Relaxed point defects in Ag2AlBSe4 (I-4)

Each is one defect in a periodic cell, named by the atoms that it adds and removes. Nearby atoms may have rearranged, and its site needn't be the most stable one. Unless it was free, the lattice is the bulk crystal's, which may come from another functional.

One Se vacancy (Ag12Al6B6Se23, charge +2), relaxed in r2SCAN:
47
Lattice="-8.8052 2.9351 -5.0707 -2.9351 8.8052 5.0707 2.9351 8.8052 -5.0707" pbc="T T T"
B -3.003 11.714 -7.637
Ag -5.903 8.929 -7.432
Se -7.477 12.76 -6.558
Se -7.505 7.012 -6.39
Se -4.078 10.52 -6.29
Al -6.295 10.926 -5.655
Ag -2.786 8.405 -5.174
Al 0.01 11.711 -5.078
Al -5.879 17.608 -5.058
Ag -8.753 20.47 -5.082
Al -5.969 5.842 -4.968
Ag -8.655 8.977 -5.048
Se 1.109 7.446 -3.751
Se -1.15 9.996 -3.841
Se -4.799 7.536 -3.722
Se -7.093 16.005 -3.671
Se -7.111 4.242 -3.594
Se -6.99 10.267 -3.501
Ag -8.896 6.031 -2.573
B -0.044 8.766 -2.623
B -5.884 8.815 -2.509
Ag -3.077 5.912 -2.43
Ag -8.932 11.914 -2.422
Ag -2.546 11.471 -2.202
B -6.186 15.142 -2.133
Se -4.354 15.672 -1.701
Se -4.602 3.954 -1.36
Se -1.332 7.669 -1.392
Se -10.394 9.897 -1.4
Se -4.531 9.941 -1.358
Se -1.258 13.538 -1.355
Se -1.24 1.821 -1.317
Se -7.164 7.662 -1.315
Se -7.138 13.648 -1.234
Ag -5.394 6.088 -0.328
Ag 0.045 11.6 -0.09
Al -2.915 8.813 0.035
Ag -5.765 11.731 0.032
Al -2.94 14.577 0.008
Se -1.838 4.625 1.275
Se -7.746 10.522 1.256
Se -1.821 10.507 1.359
Se -4.066 7.27 1.484
Se -4.112 13.099 1.462
Ag -5.875 9.126 2.429
B -2.928 5.877 2.511
B -2.948 11.781 2.557

One Se vacancy (Ag12Al6B6Se23, charge -2), loosely relaxed in r2SCAN:
47
Lattice="-8.8052 2.9351 -5.0707 -2.9351 8.8052 5.0707 2.9351 8.8052 -5.0707" pbc="T T T"
Ag -6.057 8.691 -7.826
Ag -5.892 14.678 -7.248
Se -4.202 10.4 -6.745
Se -7.521 6.991 -6.397
Se -7.33 12.682 -6.223
Al -5.84 5.877 -5.047
Al -5.39 11.509 -4.953
Ag -2.868 9.03 -4.9
Se 1.19 7.581 -3.774
Se -6.999 16.148 -3.764
Se -4.716 7.5 -3.662
Se -6.929 10.021 -3.698
Ag -4.684 13.552 -3.721
Se -6.95 4.288 -3.622
Se -0.924 10.25 -3.533
Ag -3.351 11.315 -3.283
B -5.789 2.888 -2.553
Ag -8.626 11.836 -2.617
B -5.775 14.961 -2.56
Ag -3.057 5.73 -2.472
B 0.137 8.818 -2.458
B -5.894 8.738 -2.45
Se -1.309 1.832 -1.475
Se -10.385 10.014 -1.48
Se -1.363 13.609 -1.514
Se -1.301 7.703 -1.44
Se -7.125 13.761 -1.44
Se -4.562 9.924 -1.327
Se -4.57 16.05 -1.251
Se -4.676 4.048 -1.195
Se -7.063 7.606 -1.172
Ag 0.105 11.833 -0.202
Al -8.757 8.897 -0.072
Ag -5.798 11.942 -0.13
Al -2.903 14.786 -0.083
Al -2.875 2.99 -0.031
Ag -0.027 5.944 0.007
Al -2.894 8.815 0.003
Ag -11.623 11.857 -0.044
Se -4.05 7.072 1.157
Se -7.548 10.528 1.262
Se -1.748 10.504 1.295
Se -3.995 13.15 1.346
Se -1.715 4.548 1.417
Ag -5.792 8.703 2.371
B -2.928 5.919 2.456
B -2.901 11.771 2.481

One Se vacancy (Ag12Al6B6Se23, charge +1, atomic moments summing to 0.5 μB), relaxed in r2SCAN:
47
Lattice="-8.8052 2.9351 -5.0707 -2.9351 8.8052 5.0707 2.9351 8.8052 -5.0707" pbc="T T T"
B -2.96 11.717 -7.615
Ag -5.998 14.781 -7.58
Ag -5.966 8.888 -7.53
Se -7.469 12.718 -6.531
Se -7.562 6.988 -6.373
Se -4.05 10.55 -6.336
Al -6.386 10.714 -5.711
Ag -2.816 8.431 -5.278
Al 0.021 11.715 -5.072
Al -5.995 5.876 -4.953
Ag -8.59 9.036 -4.986
Al -5.875 17.603 -5.035
Se 1.091 7.485 -3.831
Se -1.162 10.002 -3.846
Se -4.825 7.583 -3.724
Se -7.116 16.004 -3.685
Se -7.08 4.262 -3.567
Se -6.946 10.367 -3.383
B -0.03 8.781 -2.634
Ag -3.061 5.975 -2.464
B -5.909 8.846 -2.474
Ag -8.921 11.914 -2.367
Ag -2.541 11.44 -2.172
B -6.221 15.193 -2.116
Se -4.348 15.634 -1.734
Se -4.516 3.991 -1.407
Se -1.31 7.66 -1.398
Se -10.398 9.881 -1.376
Se -1.277 13.541 -1.369
Se -1.275 1.776 -1.335
Se -7.169 7.652 -1.297
Se -4.516 9.916 -1.304
Se -7.16 13.699 -1.21
Ag -5.367 6.087 -0.347
Ag 0.022 11.593 -0.151
Al -2.879 8.792 0.045
Ag -11.635 11.705 -0.005
Ag -5.768 11.768 -0.013
Al -2.95 14.591 0.006
Se -7.727 10.542 1.231
Se -1.812 4.622 1.285
Se -1.799 10.489 1.377
Se -4.046 7.261 1.489
Se -4.096 13.085 1.452
B -2.917 5.866 2.518
Ag -5.937 9.075 2.452
B -2.959 11.743 2.569

One Se vacancy (Ag12Al6B6Se23, charge -1, atomic moments summing to 0.6 μB), loosely relaxed in r2SCAN:
47
Lattice="-8.8052 2.9351 -5.0707 -2.9351 8.8052 5.0707 2.9351 8.8052 -5.0707" pbc="T T T"
Ag -5.987 8.723 -7.759
Ag -5.865 14.698 -7.32
Se -4.213 10.449 -6.641
Se -7.48 6.982 -6.415
Se -7.365 12.741 -6.279
Ag -8.698 3.055 -5.111
Al -5.829 5.874 -5.04
Al -5.514 11.631 -4.961
Ag -2.869 9.013 -4.904
Se 1.199 7.563 -3.772
Ag -4.629 13.724 -3.803
Se -6.968 16.089 -3.773
Se -4.687 7.484 -3.665
Se -6.913 10.033 -3.709
Se -6.943 4.279 -3.633
Se -0.952 10.221 -3.588
Ag -3.369 11.413 -3.287
Ag -8.684 11.77 -2.645
B -5.797 2.91 -2.522
B -5.862 8.748 -2.466
B 0.114 8.803 -2.485
B -5.882 14.966 -2.454
Ag -3.04 5.727 -2.434
Se -1.301 1.835 -1.465
Se -1.374 13.584 -1.537
Se -1.291 7.693 -1.436
Se -4.533 9.943 -1.369
Se -10.411 9.989 -1.448
Se -7.123 13.676 -1.429
Se -4.543 15.993 -1.296
Se -4.692 4.074 -1.178
Se -7.05 7.617 -1.196
Ag 0.052 11.83 -0.187
Al -8.737 8.9 -0.079
Ag -5.786 11.876 -0.066
Al -2.878 14.737 -0.056
Al -2.879 2.993 -0.043
Ag -0.006 5.92 -0.013
Al -2.89 8.809 -0.008
Se -4.051 7.064 1.152
Se -7.576 10.507 1.313
Se -1.747 10.485 1.302
Se -1.716 4.545 1.402
Se -3.996 13.133 1.369
B -2.928 5.903 2.449
Ag -5.755 8.728 2.353
B -2.89 11.757 2.487

One Se vacancy (Ag12Al6B6Se23, charge -3, atomic moments summing to 0.5 μB), loosely relaxed in r2SCAN:
47
Lattice="-8.8052 2.9351 -5.0707 -2.9351 8.8052 5.0707 2.9351 8.8052 -5.0707" pbc="T T T"
Ag -6.081 8.689 -7.808
Ag -5.912 14.59 -7.146
Se -4.236 10.45 -6.771
Se -7.549 6.99 -6.407
Se -7.356 12.589 -6.241
Ag -8.578 14.718 -5.283
Ag -8.726 3.042 -5.112
Al -5.86 5.885 -5.058
Ag -8.811 8.926 -5.042
Ag -3.013 9.081 -4.895
Al -5.275 11.643 -4.913
Se 1.166 7.545 -3.787
Se -6.959 4.292 -3.651
Se -6.862 10.058 -3.71
Se -6.985 16.192 -3.73
Se -4.734 7.476 -3.65
Se -0.941 10.199 -3.631
Ag -4.609 13.613 -3.641
Ag -3.279 11.366 -3.181
Ag -8.59 11.85 -2.686
B -5.795 2.89 -2.571
B -5.906 8.731 -2.454
B 0.079 8.801 -2.512
B -5.748 15.008 -2.531
Ag -3.048 5.729 -2.433
Se -1.323 1.833 -1.499
Se -1.349 7.669 -1.471
Se -10.371 10.029 -1.493
Se -1.308 13.579 -1.477
Se -7.134 13.791 -1.451
Se -4.576 9.88 -1.286
Se -4.682 4.058 -1.217
Se -7.092 7.597 -1.195
Se -4.592 16.097 -1.183
Ag -5.796 11.957 -0.18
Al -8.752 8.908 -0.076
Al -2.905 14.767 -0.116
Al -2.888 2.992 -0.043
Al -2.908 8.778 0.009
Se -4.052 7.037 1.182
Se -7.539 10.536 1.251
Se -1.754 10.501 1.268
Se -4.008 13.143 1.327
Se -1.69 4.522 1.419
Ag -5.806 8.677 2.372
B -2.903 5.891 2.465
B -2.911 11.763 2.457

One Ag vacancy (Ag11Al6B6Se24, charge -1), relaxed in r2SCAN:
47
Lattice="-8.8052 2.9351 -5.0707 -2.9351 8.8052 5.0707 2.9351 8.8052 -5.0707" pbc="T T T"
Ag -5.871 8.804 -7.62
Se -7.429 12.9 -6.57
Se -4.23 10.612 -6.464
Se -7.49 6.993 -6.417
Ag -2.92 8.813 -5.089
Al -5.884 11.772 -5.144
Ag -8.748 14.613 -5.124
Ag -8.746 3.01 -4.982
Al -5.877 5.841 -5.037
Se -6.965 10.123 -3.761
Se -4.731 7.507 -3.722
Se 1.111 7.49 -3.719
Se -1.115 10.095 -3.711
Se -4.743 13.366 -3.732
Se -6.977 15.989 -3.739
Se -6.998 4.313 -3.578
B -5.86 2.945 -2.566
B -5.883 8.802 -2.551
Ag -8.812 11.689 -2.552
B -5.878 14.666 -2.574
Ag -2.973 5.866 -2.486
B 0.019 8.805 -2.52
Ag -2.917 11.748 -2.548
Se -7.251 7.658 -1.534
Se -1.296 7.677 -1.356
Se -4.559 9.931 -1.383
Se -7.2 13.554 -1.399
Se -1.312 13.554 -1.359
Se -4.569 15.778 -1.381
Se -1.3 1.821 -1.347
Se -4.556 4.035 -1.316
Se -10.468 9.947 -1.332
Ag -5.931 5.956 -0.075
Al -8.765 8.794 -0.068
Al -2.936 8.806 -0.007
Ag -5.867 11.764 -0.014
Al -2.945 14.665 -0.004
Al -2.893 2.97 0.065
Ag -0.062 5.819 0.074
Se -4.061 7.166 1.35
Se -7.667 10.424 1.352
Se -1.808 10.439 1.361
Se -4.059 13.051 1.391
Se -1.76 4.494 1.526
B -2.929 5.854 2.515
Ag -5.858 8.809 2.53
B -2.928 11.739 2.548

One Al vacancy (Ag12Al5B6Se24, charge -3), loosely relaxed in r2SCAN:
47
Lattice="-8.8052 2.9351 -5.0707 -2.9351 8.8052 5.0707 2.9351 8.8052 -5.0707" pbc="T T T"
Ag -5.887 11.719 -10.073
Ag -5.675 9.001 -7.372
Ag -6.02 14.513 -7.362
Se -7.526 7.056 -6.445
Se -4.253 10.935 -6.377
Se -7.52 12.647 -6.346
Ag -3.179 8.924 -5.256
Ag -8.655 14.623 -5.204
Al -5.895 5.889 -5.105
Al -0.021 11.75 -5.068
Al -5.861 17.576 -5.088
Ag -8.761 8.971 -4.893
Ag -2.981 14.469 -4.876
Se -6.749 10.075 -3.788
Se -1.2 10.123 -3.76
Se -4.992 13.355 -3.781
Se -6.971 4.264 -3.734
Se -4.728 7.423 -3.686
Se 1.085 7.487 -3.667
Se -7.033 16.057 -3.654
Ag -8.597 11.544 -2.722
Ag -3.094 11.893 -2.746
B -5.855 2.895 -2.569
Ag -2.877 5.851 -2.559
B -5.941 8.727 -2.558
B -5.828 14.697 -2.565
B -0.045 8.897 -2.526
B 0.008 14.66 -2.532
Ag -2.961 17.586 -2.515
Se -1.304 1.818 -1.366
Se -4.493 4.088 -1.425
Se -1.363 7.676 -1.39
Se -10.418 9.942 -1.38
Se -4.554 9.867 -1.372
Se -1.307 13.541 -1.371
Se -7.228 13.598 -1.415
Se -7.178 7.579 -1.324
Se -4.599 15.833 -1.295
Ag -5.872 11.767 -0.135
Al -2.935 8.814 0.011
Al -2.92 14.704 -0.011
Se -7.639 10.426 1.302
Se -4.031 13.012 1.306
Se -1.788 4.551 1.383
Se -4.059 7.154 1.368
Se -1.765 10.414 1.394
B -2.903 11.736 2.52

One Al vacancy (Ag12Al5B6Se24, charge -2, atomic moments summing to 0.7 μB), loosely relaxed in r2SCAN:
47
Lattice="-8.8052 2.9351 -5.0707 -2.9351 8.8052 5.0707 2.9351 8.8052 -5.0707" pbc="T T T"
Ag -5.877 11.723 -10.104
Ag -6.037 14.568 -7.412
Ag -5.745 8.949 -7.328
Se -7.515 7.033 -6.43
Se -4.254 10.868 -6.409
Se -7.515 12.695 -6.351
Ag -3.123 8.94 -5.221
Ag -8.671 14.666 -5.19
Al -5.88 5.878 -5.081
Ag -8.756 8.939 -4.929
Ag -3.018 14.461 -4.861
Se -6.802 10.089 -3.755
Se -5.034 13.358 -3.77
Se -6.978 4.25 -3.728
Se -4.726 7.447 -3.692
Se 1.122 7.491 -3.656
Se -1.179 10.123 -3.744
Se -7.021 16.053 -3.646
Ag -3.096 11.889 -2.798
Ag -8.658 11.582 -2.691
B -5.851 2.882 -2.589
B -5.922 8.746 -2.555
Ag -2.894 5.85 -2.546
B -0.023 8.88 -2.518
B -5.837 14.703 -2.521
Ag -2.953 17.582 -2.537
Se -1.295 1.813 -1.384
Se -4.518 4.065 -1.416
Se -1.345 7.682 -1.387
Se -10.427 9.919 -1.382
Se -4.536 9.895 -1.396
Se -1.327 13.538 -1.398
Se -7.214 13.584 -1.386
Se -7.156 7.576 -1.323
Se -4.584 15.838 -1.285
Ag -5.846 11.76 -0.104
Al -2.944 2.932 -0.017
Al -8.786 8.77 -0.025
Al -2.929 8.819 0.004
Al -2.909 14.703 0.005
Se -4.065 7.151 1.346
Se -7.635 10.421 1.296
Se -4.03 13.028 1.327
Se -1.795 4.555 1.359
Se -1.755 10.425 1.38
B -2.934 5.851 2.52
B -2.9 11.737 2.513

One B vacancy (Ag12Al6B5Se24, charge -3), loosely relaxed in r2SCAN:
47
Lattice="-8.8052 2.9351 -5.0707 -2.9351 8.8052 5.0707 2.9351 8.8052 -5.0707" pbc="T T T"
Ag -5.87 11.774 -10.107
Ag -5.785 8.508 -7.813
B -2.953 11.664 -7.594
Ag -6.047 14.749 -7.228
Se -4.199 10.437 -6.495
Se -7.533 6.98 -6.393
Se -7.518 12.774 -6.23
Al -5.684 11.635 -5.053
Ag -3.111 14.565 -5.059
Al -6.025 17.711 -5.115
Al -5.982 5.717 -4.99
Ag -2.869 8.68 -4.986
Se -6.842 15.998 -3.856
Se -4.837 7.461 -3.693
Se -6.989 10.093 -3.704
Se -0.975 10.08 -3.699
Se -4.739 13.173 -3.658
Se -7.135 4.251 -3.474
Se 1.276 7.455 -3.532
Ag -2.918 11.577 -2.846
Ag -2.943 5.837 -2.713
B -5.901 8.792 -2.522
B 0.095 8.78 -2.46
Ag -8.688 11.845 -2.395
Ag -2.929 17.606 -2.377
Se -10.47 10.07 -1.515
Se -1.357 13.628 -1.479
Se -1.29 1.838 -1.416
Se -4.545 4.028 -1.376
Se -1.348 7.681 -1.417
Se -4.591 9.952 -1.354
Se -7.21 7.766 -1.304
Se -7.307 13.687 -1.294
Se -4.446 15.826 -1.329
Ag -5.947 11.892 -0.062
Al -2.899 2.95 -0.017
Ag -0.013 5.915 -0.009
Al -2.944 8.851 -0.03
Ag 0.005 11.987 -0.007
Al -2.858 14.859 -0.015
Se -4.087 7.174 1.234
Se -7.696 10.458 1.324
Se -1.787 10.473 1.316
Se -3.976 13.09 1.284
Se -1.798 4.576 1.374
B -2.978 5.929 2.462
B -2.912 11.777 2.484

One B vacancy (Ag12Al6B5Se24, charge -2, atomic moments summing to 0.7 μB), relaxed in r2SCAN:
47
Lattice="-8.8052 2.9351 -5.0707 -2.9351 8.8052 5.0707 2.9351 8.8052 -5.0707" pbc="T T T"
Ag -5.757 8.607 -7.734
B -2.962 11.665 -7.593
Ag -6.012 14.745 -7.311
Se -7.504 6.966 -6.415
Se -4.209 10.471 -6.441
Se -7.533 12.816 -6.255
Ag -8.798 2.968 -5.053
Ag -8.785 8.834 -5.101
Ag -3.054 14.556 -5.078
Al -5.963 5.709 -4.992
Ag -2.847 8.713 -4.983
Al -5.753 11.672 -5.046
Se -6.896 15.979 -3.837
Se -4.82 7.463 -3.709
Se -7.005 10.108 -3.691
Se -0.991 10.094 -3.692
Se -4.74 13.246 -3.677
Se -7.13 4.236 -3.489
Se 1.271 7.478 -3.541
Ag -2.905 11.671 -2.77
Ag -2.948 5.816 -2.708
B -5.891 8.799 -2.545
B 0.077 8.787 -2.465
Ag -8.782 11.844 -2.365
Ag -2.919 17.583 -2.375
Se -10.479 10.014 -1.481
Se -1.368 13.625 -1.472
Se -1.281 1.828 -1.418
Se -4.544 4.016 -1.384
Se -1.343 7.671 -1.419
Se -4.573 9.973 -1.392
Se -7.176 7.738 -1.315
Se -7.304 13.642 -1.302
Se -4.458 15.817 -1.321
Al -8.913 8.865 -0.052
Al -2.889 2.942 -0.027
Al -2.937 8.844 -0.049
Ag -5.964 11.847 -0.045
Ag -0.036 11.975 -0.01
Al -2.877 14.854 0.017
Se -4.089 7.185 1.243
Se -7.701 10.431 1.347
Se -1.783 10.459 1.313
Se -3.984 13.067 1.28
Se -1.795 4.579 1.354
B -2.972 5.915 2.448
B -2.907 11.766 2.485

One interstitial Se atom (Ag12Al6B6Se25, charge -2), loosely relaxed in r2SCAN:
49
Lattice="-8.8052 2.9351 -5.0707 -2.9351 8.8052 5.0707 2.9351 8.8052 -5.0707" pbc="T T T"
Ag -6.318 9.632 -6.928
Se -7.483 12.909 -6.467
Se -4.04 10.606 -6.323
Se -8.073 6.268 -5.814
Ag -8.545 8.774 -5.331
Al -5.824 11.751 -5.157
Ag -8.486 14.877 -5.205
Al -5.849 5.821 -5.096
Ag -2.655 8.671 -5.138
Al -0.081 11.575 -5.082
Se -4.676 7.488 -3.808
Se 0.965 7.781 -3.765
Se -6.959 10.135 -3.754
Se -4.68 13.347 -3.799
Se -6.93 4.145 -3.685
Se -6.644 16.076 -3.659
Se -1.345 10.258 -3.502
Se -9.723 16.388 -3.284
Ag -8.952 5.875 -2.774
B -5.794 2.901 -2.579
B -5.849 8.743 -2.645
Ag -8.972 11.669 -2.58
B -5.738 14.629 -2.59
Ag -2.906 5.902 -2.485
B -0.137 8.934 -2.531
Ag -3.226 11.749 -2.378
Ag -3.521 17.519 -2.241
Se -7.201 7.609 -1.58
Se -7.261 13.547 -1.557
Se -1.331 13.457 -1.582
Se -1.739 1.498 -1.438
Se -4.522 4.038 -1.412
Se -10.472 9.818 -1.396
Se -1.312 7.71 -1.309
Se -4.666 9.825 -1.324
Se -4.469 15.45 -1.188
Ag -5.797 5.924 -0.119
Al -8.689 8.806 -0.119
Ag -5.848 11.889 -0.107
Al -2.995 8.777 0.059
Al -2.615 14.463 0.265
Se -1.887 4.636 1.128
Se -1.744 10.425 1.206
Se -7.619 10.466 1.234
Se -4.159 7.225 1.43
Se -4.082 12.97 1.454
B -2.359 12.171 2.28
B -3.015 5.807 2.377
Ag -2.904 8.862 4.934

One interstitial Se atom (Ag12Al6B6Se25, charge -1, atomic moments summing to 0.7 μB), loosely relaxed in r2SCAN:
49
Lattice="-8.8052 2.9351 -5.0707 -2.9351 8.8052 5.0707 2.9351 8.8052 -5.0707" pbc="T T T"
Ag -6.356 9.551 -6.851
Se -7.477 12.923 -6.455
Se -4.067 10.621 -6.334
Se -8.061 6.318 -5.915
Ag -8.617 8.775 -5.295
Al -5.85 5.809 -5.106
Ag -2.684 8.702 -5.12
Al -0.072 11.594 -5.085
Al -5.816 11.771 -5.125
Ag -8.513 14.869 -5.149
Se -4.69 7.481 -3.816
Se -6.961 10.12 -3.768
Se -4.66 13.359 -3.779
Se -6.954 4.165 -3.696
Se 0.988 7.738 -3.706
Se -6.653 16.066 -3.649
Se -1.319 10.252 -3.513
Se -9.705 16.398 -3.363
Ag -8.914 5.883 -2.753
B -5.814 2.921 -2.578
B -5.855 8.732 -2.645
Ag -8.943 11.639 -2.566
B -5.737 14.62 -2.575
Ag -2.908 5.897 -2.508
B -0.128 8.941 -2.513
Ag -3.216 11.723 -2.394
Ag -3.544 17.575 -2.273
Se -7.19 7.605 -1.554
Se -1.333 13.446 -1.586
Se -7.253 13.537 -1.555
Se -1.709 1.496 -1.413
Se -4.524 4.047 -1.415
Se -10.475 9.823 -1.371
Se -1.316 7.707 -1.319
Se -4.664 9.818 -1.333
Se -4.483 15.498 -1.193
Ag -5.769 5.938 -0.096
Al -8.689 8.805 -0.119
Ag -5.847 11.868 -0.121
Al -2.999 8.766 0.038
Al -2.665 14.495 0.202
Se -1.863 4.619 1.158
Se -1.711 10.404 1.187
Se -7.641 10.488 1.228
Se -4.072 12.968 1.412
Se -4.135 7.232 1.455
B -2.346 12.136 2.189
B -2.986 5.813 2.397
Ag -2.935 8.846 4.977

One interstitial Ag atom (Ag13Al6B6Se24, charge +1), loosely relaxed in r2SCAN:
49
Lattice="-8.8052 2.9351 -5.0707 -2.9351 8.8052 5.0707 2.9351 8.8052 -5.0707" pbc="T T T"
Ag -5.83 8.847 -7.625
Ag -5.805 14.651 -7.481
Se -4.278 10.716 -6.466
Se -7.476 7.151 -6.384
Se -7.507 12.911 -6.389
Ag -8.762 3.016 -5.092
Ag -3.08 14.583 -5.094
Al -5.89 5.991 -5.022
Ag -3.036 9.043 -4.967
Al -5.881 11.789 -5.04
Se -6.993 4.324 -3.695
Se 1.191 7.573 -3.727
Se -6.96 10.114 -3.695
Se -1.052 10.167 -3.746
Se -6.987 16.015 -3.703
Se -4.698 7.543 -3.612
Se -4.78 13.356 -3.573
Ag -3.009 16.268 -2.756
Ag -2.869 5.846 -2.556
B 0.06 8.864 -2.571
Ag -8.84 11.624 -2.594
B -5.884 3.012 -2.539
B -5.861 8.835 -2.492
Ag -2.877 11.685 -2.527
B -5.964 14.677 -2.485
Se -1.29 7.771 -1.458
Se -1.336 13.63 -1.463
Se -1.218 1.895 -1.404
Se -4.541 4.106 -1.376
Se -10.456 9.938 -1.358
Se -7.373 13.6 -1.447
Se -7.165 7.745 -1.316
Se -4.594 10.03 -1.278
Se -4.803 15.774 -1.133
Ag -0.006 11.89 -0.059
Al -2.883 2.997 -0.027
Ag -0.081 6.017 0.021
Al -8.823 8.851 0.014
Al -2.801 8.967 -0.044
Al -2.89 14.763 0.003
Ag -5.996 12.141 0.085
Se -3.813 7.059 1.088
Se -1.688 4.511 1.42
Ag -5.151 9.873 1.41
Se -7.74 10.496 1.368
Se -1.693 10.525 1.405
Se -3.943 13.102 1.364
B -2.844 5.839 2.492
B -2.82 11.841 2.574

One interstitial Al atom (Ag12Al7B6Se24, charge +3), loosely relaxed in r2SCAN:
49
Lattice="-8.8052 2.9351 -5.0707 -2.9351 8.8052 5.0707 2.9351 8.8052 -5.0707" pbc="T T T"
Ag -5.904 11.737 -10.023
Ag -5.879 8.723 -7.563
Ag -5.67 14.39 -7.459
Se -4.252 10.621 -6.508
Se -7.564 12.867 -6.366
Se -7.519 7.054 -6.305
Ag -8.663 14.917 -5.218
Al -5.838 5.866 -5.084
Ag -2.943 8.904 -5.099
Al -5.843 11.753 -5.148
Se -6.871 4.162 -3.769
Se -4.823 7.611 -3.786
Se -1.04 10.065 -3.762
Se -4.761 13.436 -3.81
Se -7.07 10.179 -3.725
Se -6.952 16.054 -3.709
Se 1.157 7.468 -3.608
Ag -2.986 11.655 -3.066
B -6.32 8.567 -2.93
B -5.801 2.88 -2.56
B -5.821 14.733 -2.582
B 0.023 8.796 -2.518
Ag -2.8 17.538 -2.41
Ag -3.276 6.163 -2.215
Ag -8.613 11.733 -2.23
Se -4.506 4.009 -1.372
Se -7.158 7.661 -1.405
Se -1.312 7.684 -1.369
Se -10.386 9.997 -1.368
Se -7.105 13.65 -1.377
Se -4.573 15.87 -1.361
Se -1.249 1.778 -1.312
Se -1.684 13.438 -1.289
Se -4.319 10.119 -1.2
Al -2.969 11.799 -0.172
Al -2.883 2.927 -0.007
Ag -5.765 5.844 -0.044
Al -8.745 8.837 -0.019
Ag -6.003 11.787 0.007
Ag -0.176 5.871 0.072
Al -2.815 8.832 0.084
Al -3.047 14.788 0.115
Se -3.898 7.11 1.324
Se -7.579 10.351 1.427
Se -1.7 10.517 1.495
Se -1.698 4.386 1.568
Se -4.13 13.089 1.555
B -2.382 6.124 2.146
B -2.905 11.77 2.715

One interstitial Al atom (Ag12Al7B6Se24, charge +2, atomic moments summing to 0.6 μB), relaxed in r2SCAN:
49
Lattice="-8.8052 2.9351 -5.0707 -2.9351 8.8052 5.0707 2.9351 8.8052 -5.0707" pbc="T T T"
Ag -5.789 8.777 -7.58
Ag -5.9 14.536 -7.582
Se -4.243 10.662 -6.462
Se -7.441 6.989 -6.423
Se -7.566 12.91 -6.319
Al -5.828 5.836 -5.07
Al -5.85 11.779 -5.072
Ag -8.788 2.965 -5.031
Ag -2.949 8.92 -5.027
Ag -8.83 14.818 -5.011
Se -4.763 7.528 -3.757
Se -6.984 10.096 -3.762
Se -6.944 4.241 -3.696
Se -1.049 10.124 -3.712
Se -4.681 13.405 -3.726
Se -6.923 15.99 -3.693
Se 1.21 7.563 -3.578
Ag -3.188 11.388 -2.918
B -5.982 8.717 -2.617
B -5.837 2.936 -2.547
B 0.023 8.847 -2.491
B -5.81 14.682 -2.527
Ag -2.924 17.633 -2.469
Ag -8.588 11.674 -2.398
Ag -3.162 6.024 -2.316
Se -7.246 7.623 -1.44
Se -1.301 7.671 -1.389
Se -7.104 13.561 -1.359
Se -1.29 1.84 -1.33
Se -4.541 4.047 -1.338
Se -4.665 9.797 -1.32
Se -10.371 10.005 -1.349
Se -1.292 13.712 -1.304
Se -4.577 15.867 -1.322
Al -2.786 11.802 -0.427
Ag -5.803 5.952 -0.052
Al -2.894 3 0.034
Ag -0.002 5.851 -0.026
Al -2.951 8.694 -0.022
Al -8.753 8.821 -0.004
Ag -5.814 11.744 0.022
Al -2.887 14.916 0.041
Se -1.747 4.576 1.43
Se -4.043 7.18 1.43
Se -7.631 10.433 1.387
Se -1.809 10.388 1.426
Se -3.961 13.086 1.376
B -2.798 5.954 2.512
B -2.898 11.739 2.639

One interstitial B atom (Ag12Al6B7Se24, charge +3), loosely relaxed in r2SCAN:
49
Lattice="-8.8052 2.9351 -5.0707 -2.9351 8.8052 5.0707 2.9351 8.8052 -5.0707" pbc="T T T"
Ag -5.951 14.693 -7.481
Se -7.468 6.958 -6.595
Se -4.265 10.64 -6.523
Se -7.526 12.78 -6.445
Ag -2.806 8.943 -5.255
Al -5.899 11.689 -5.06
Al 0.088 11.691 -4.973
Ag -8.726 14.613 -5.001
Al -5.552 5.897 -4.848
Se -4.672 7.77 -3.794
Se -4.759 13.358 -3.771
Se -1.092 10.039 -3.688
Se -7.095 10.09 -3.708
Se -6.972 15.987 -3.697
Ag -8.25 18.497 -3.662
Se -6.865 4.405 -3.547
Se 0.916 7.118 -3.482
Ag -3.033 11.681 -2.635
B -5.875 14.647 -2.603
B -5.801 2.949 -2.476
B 0.328 5.462 -2.497
B -5.909 8.863 -2.522
B -0.024 14.579 -2.537
Ag -3.391 6.051 -2.352
B -0.124 8.8 -2.414
Ag -8.886 11.636 -2.434
Ag -3.025 17.567 -2.432
Se -7.266 13.593 -1.461
Se -7.103 7.643 -1.384
Se -1.283 13.351 -1.444
Se -4.62 15.721 -1.36
Se -1.3 1.674 -1.295
Se -4.479 3.99 -1.269
Se -1.473 7.673 -1.312
Se -10.445 9.758 -1.251
Se -4.589 9.978 -1.328
Ag -0.038 5.838 -0.27
Ag -11.072 12.042 -0.347
Al -2.949 14.517 -0.262
Ag -6.134 11.705 -0.237
Ag -5.794 5.861 -0.001
Al -8.66 8.734 0.051
Al -3.075 8.79 0.111
Se -1.732 4.583 1.365
Se -7.616 10.445 1.426
Se -1.828 10.387 1.373
Se -4.099 7.139 1.5
Se -3.99 13.156 1.596
B -2.98 11.549 2.588
